Relaxed structures from a DFT study of the aqueous equilibrium [Ru(NH3)(H2O)5]²⁺ ⇌ [Ru(NH3)(OH)(H2O)4]⁺ + H⁺

They can include metastable forms and fragments. Learned potentials proposed many of the starting structures.

A dissolved species (13 H, 1 N, 5 O and 1 Ru atoms, charge +2, singlet), relaxed in B3LYP-D4 in a continuum of water:
20
pbc="F F F"
Ru 0.064 0.015 -0.025
N -1.868 -0.509 0.606
H -2.019 -0.365 1.61
H -2.084 -1.496 0.429
H -2.601 0.028 0.132
O 2.086 0.565 -0.636
O 0.636 -2.046 0.101
O -0.48 2.078 -0.206
O -0.542 -0.284 -2.061
O 0.664 0.296 2.009
H 2.579 -0.148 -1.073
H 2.123 1.314 -1.254
H 0.81 -2.342 1.01
H 1.446 -2.258 -0.392
H -1.385 2.233 -0.528
H -0.426 2.566 0.633
H 0.126 0.001 -2.706
H -0.72 -1.215 -2.28
H 1.533 0.723 2.095
H 0.059 0.845 2.535

A dissolved species (13 H, 1 N, 5 O and 1 Ru atoms, charge +2, singlet), relaxed in B3LYP-D4 in a continuum of water:
20
pbc="F F F"
Ru -0.026 0.017 -0.041
N -0.116 1.371 1.561
H -0.466 2.297 1.291
H 0.797 1.534 1.997
H -0.733 1.045 2.311
O 1.547 -1.038 0.961
O 0.036 -1.368 -1.727
O 1.428 1.26 -1.012
O -1.498 -1.187 0.941
O -1.604 1.067 -1.038
H 1.928 -1.755 0.427
H -1.429 -2.134 0.732
H 0.931 -1.648 -1.98
H -1.731 0.777 -1.957
H 2.21 1.452 -0.468
H -0.45 -2.194 -1.571
H 1.274 -1.46 1.792
H -2.41 -0.944 0.709
H -1.472 2.028 -1.094
H 1.781 0.881 -1.834

A dissolved species (13 H, 1 N, 5 O and 1 Ru atoms, charge +2, singlet), relaxed in B3LYP-D4 in a continuum of water:
20
pbc="F F F"
Ru -0.091 0.077 -0.009
N 0.406 -1.747 -0.919
H 1.085 -1.646 -1.68
H -0.413 -2.207 -1.33
H 0.814 -2.427 -0.269
O 0.072 1.08 -1.895
O -0.364 -0.906 1.875
O 1.957 0.499 0.454
O -0.606 2.002 0.884
O -2.15 -0.32 -0.455
H 0.856 0.843 -2.419
H 0.114 2.047 -1.805
H 0.199 -1.686 2.019
H -0.193 -0.33 2.639
H 2.384 -0.182 1
H 2.527 0.588 -0.328
H -1.406 1.992 1.434
H 0.091 2.36 1.459
H -2.708 -0.407 0.335
H -2.574 0.373 -0.989

A dissolved species (13 H, 1 N, 5 O and 1 Ru atoms, charge +2, singlet), relaxed in B3LYP-D4 in a continuum of water:
20
pbc="F F F"
Ru -0.011 -0.016 0.026
N -0.758 1.711 -0.902
H -0.238 1.993 -1.739
H -1.732 1.596 -1.199
H -0.746 2.522 -0.275
O 1.997 0.715 -0.128
O 0.095 -1.038 -1.853
O 0.773 -1.823 0.973
O -0.161 0.992 1.911
O -2.025 -0.723 0.211
H 2.178 1.263 -0.91
H -0.57 0.459 2.612
H 1.149 -1.672 1.856
H 0.77 -1.738 -1.872
H -2.227 -1.455 -0.396
H 0.103 -2.516 1.102
H 2.662 0.007 -0.16
H -2.254 -1.057 1.094
H 0.292 -0.478 -2.622
H 0.704 1.258 2.269

A dissolved species with 12 outer waters (37 H, 1 N, 17 O and 1 Ru atoms, charge +2, singlet), relaxed in B3LYP-D4 in a continuum of water:
56
pbc="F F F"
Ru 0.082 -0.002 0.463
N -1.759 -0.052 1.475
H -1.649 0.139 2.475
H -2.224 -0.962 1.408
H -2.429 0.639 1.13
O 2.059 0.067 -0.534
O 0.332 -2.118 0.782
O -0.116 2.134 0.163
O -0.951 -0.34 -1.396
O 1.008 0.358 2.373
H 2.172 -0.585 -1.268
H 2.15 0.939 -0.981
H 1.032 -2.325 1.459
H 0.612 -2.609 -0.033
H -1.048 2.439 -0.002
H 0.13 2.581 1.01
H -0.453 -0.037 -2.196
H -1.211 -1.29 -1.563
H 1.984 0.246 2.324
H 0.84 1.286 2.658
O -2.219 -3.122 0.958
H -1.265 -2.891 1.058
H -2.328 -3.982 1.392
O 0.962 -3.461 -1.495
H 1.467 -4.288 -1.467
H 1.479 -2.832 -2.055
O -1.726 -2.875 -1.779
H -2.048 -3.064 -0.868
H -0.824 -3.264 -1.791
O 2.297 -2.633 2.551
H 2.914 -1.909 2.3
H 2.769 -3.455 2.345
O 1.654 2.438 -1.847
H 0.976 2.566 -1.139
H 2.122 3.279 -1.95
O 2.208 -1.456 -2.805
H 3.043 -1.501 -3.295
H 1.647 -0.784 -3.263
O 3.556 -0.346 1.689
H 3.223 -0.174 0.775
H 4.417 0.091 1.766
O 0.539 0.574 -3.487
H 0.948 1.37 -3.069
H 0.143 0.867 -4.321
O 0.218 2.947 2.731
H -0.761 3.065 2.852
H 0.646 3.733 3.098
O -3.489 0.718 -1.315
H -2.584 0.333 -1.414
H -3.834 0.804 -2.216
O -2.487 3.028 2.713
H -2.653 3.029 1.741
H -2.944 3.813 3.05
O -2.672 2.938 -0.064
H -2.864 3.747 -0.559
H -3.091 2.189 -0.57

A dissolved species (12 H, 1 N, 5 O and 1 Ru atoms, charge +1, singlet), relaxed in B3LYP-D4 in a continuum of water:
19
pbc="F F F"
Ru -0.075 -0.029 0.037
N 0.213 2.029 -0.275
H -0.179 2.359 -1.162
H 1.201 2.3 -0.286
H -0.225 2.601 0.455
O -1.935 0.099 -1.046
O 1.765 -0.097 1.153
O -0.419 -2.177 0.359
O -1.061 0.286 1.831
O 0.982 -0.451 -1.869
H -1.412 1.187 1.882
H -2.682 0.21 -0.433
H 1.945 -0.354 -1.808
H 2.198 -0.967 1.141
H 0.39 -2.686 0.53
H 0.845 -1.356 -2.192
H 1.569 0.072 2.091
H -2.146 -0.703 -1.552
H -0.973 -2.324 1.144

A dissolved species (12 H, 1 N, 5 O and 1 Ru atoms, charge +1, singlet), relaxed in B3LYP-D4 in a continuum of water:
19
pbc="F F F"
Ru -0.058 -0.077 -0.006
N -0.846 -0.427 1.909
H -0.739 -1.409 2.182
H -1.847 -0.22 1.982
H -0.391 0.121 2.646
O 0.731 0.265 -2.03
O 1.842 0.401 0.888
O 0.463 -2.085 -0.08
O -1.967 -0.61 -0.854
O -0.68 2.049 0.117
H -0.106 2.583 0.69
H 1.088 -2.23 -0.805
H 1.484 0.878 -2.062
H -2.168 -0.155 -1.688
H 2.343 -0.414 1.064
H 2.422 0.93 0.316
H -0.666 2.505 -0.739
H -1.962 -1.557 -1.08
H 1.056 -0.548 -2.45

A dissolved species (12 H, 1 N, 5 O and 1 Ru atoms, charge +1, singlet), relaxed in B3LYP-D4 in a continuum of water:
19
pbc="F F F"
Ru -0.073 -0.158 0.083
N -0.471 1.637 -1.039
H 0.317 2.292 -1.054
H -1.263 2.169 -0.666
H -0.697 1.456 -2.022
O 1.696 0.737 0.917
O 0.286 -1.964 1.106
O 1.016 -1.027 -1.554
O -1.215 0.639 1.73
O -1.875 -1.081 -0.649
H 0.566 -1.794 2.017
H 1.759 -0.487 -1.871
H 2.199 1.29 0.298
H -1.884 -1.217 -1.611
H -0.734 1.319 2.23
H 2.33 0.07 1.23
H -1.955 -1.973 -0.269
H 1.42 -1.862 -1.261
H -1.424 -0.048 2.385

A dissolved species (12 H, 1 N, 5 O and 1 Ru atoms, charge +1, singlet), relaxed in B3LYP-D4 in a continuum of water:
19
pbc="F F F"
Ru -0.056 -0.071 -0.007
N -0.854 -0.409 1.906
H -0.719 -1.382 2.201
H -1.863 -0.235 1.962
H -0.429 0.168 2.638
O 0.756 0.263 -2.023
O 1.848 0.41 0.877
O 0.468 -2.078 -0.067
O -1.968 -0.6 -0.852
O -0.682 2.056 0.097
H -0.167 2.58 0.731
H 1.068 -2.229 -0.811
H 1.592 0.756 -2.025
H -2.156 -0.167 -1.7
H 2.351 -0.404 1.054
H 2.422 0.935 0.295
H -0.589 2.528 -0.746
H -1.981 -1.553 -1.049
H 0.96 -0.568 -2.484

A dissolved species with 12 outer waters (36 H, 1 N, 17 O and 1 Ru atoms, charge +1, singlet), relaxed in B3LYP-D4 in a continuum of water:
55
pbc="F F F"
Ru 0.217 0.063 0.959
N 0.098 -0.418 3.004
H 0.669 -1.234 3.247
H -0.858 -0.643 3.295
H 0.41 0.337 3.621
O 0.329 0.56 -1.181
O 1.785 1.507 1.393
O 1.729 -1.418 0.738
O -1.355 -1.361 0.593
O -1.351 1.568 1.274
H -0.956 2.324 1.778
H 2.225 -1.26 -0.083
H 1.134 1.109 -1.343
H -1.983 -1.077 -0.12
H 2.51 0.999 1.841
H 2.163 1.84 0.541
H -1.658 1.927 0.409
H -0.959 -2.211 0.293
H 0.402 -0.269 -1.725
O -2.146 -1.675 -3.542
H -2.62 -1.328 -2.748
H -2.553 -2.534 -3.727
O 0.166 3.273 2.715
H 0.293 4.191 2.433
H 0.908 2.767 2.308
O 0.314 -3.317 -0.202
H 0.551 -4.215 0.069
H 0.967 -2.663 0.251
O 3.449 -0.374 2.391
H 2.808 -0.903 1.808
H 3.235 -0.618 3.304
O -5.147 -0.504 0.577
H -4.598 -0.154 1.324
H -5.845 0.154 0.444
O 2.495 2.203 -1.133
H 2.428 3.113 -1.459
H 3.295 1.803 -1.569
O 4.536 0.857 -2.256
H 4.059 -0.011 -2.264
H 4.691 1.073 -3.188
O -1.945 1.971 -1.346
H -1.991 2.729 -1.947
H -1.063 1.541 -1.487
O 0.393 -1.799 -2.511
H -0.488 -1.8 -2.962
H 0.316 -2.458 -1.783
O 3.117 -1.445 -2.001
H 2.219 -1.546 -2.38
H 3.566 -2.285 -2.178
O -3.137 -0.505 -1.268
H -2.871 0.437 -1.363
H -3.947 -0.501 -0.699
O -3.458 0.354 2.559
H -2.707 0.825 2.123
H -3.84 1.001 3.171
